Relaxed crystal structures

Ag2MgGeSe4 (Pc), relaxed in r2SCAN+rVV10:
{"group": "Pn", "cell": {"a": 8.326, "b": 7.126, "c": 6.862, "beta": 89.77}, "sites": [["Ag", "2a", 0.245, 0.177, 0], ["Ag", "2a", -0.0025, 0.3495, 0.4783], ["Mg", "2a", 0.7565, 0.1836, -0.0144], ["Ge", "2a", 0.0014, 0.6793, -0.0178], ["Se", "2a", 1.0001, 0.3677, 0.8638], ["Se", "2a", 0.003, 0.6891, 0.327], ["Se", "2a", 0.2351, 0.8291, 0.8612], ["Se", "2a", 0.7657, 0.8364, 0.8775]]}

Cu2MgGeSe4 (I-4), relaxed in r2SCAN+rVV10:
{"group": "I-4", "cell": {"a": 5.619, "c": 11.319}, "sites": [["Cu", "2a", 0, 0, 0], ["Cu", "2c", 0, 0.5, 0.25], ["Mg", "2b", 0, 0, 0.5], ["Ge", "2d", 0, 0.5, 0.75], ["Se", "8g", 0.2607, 0.2636, 0.6294]]}
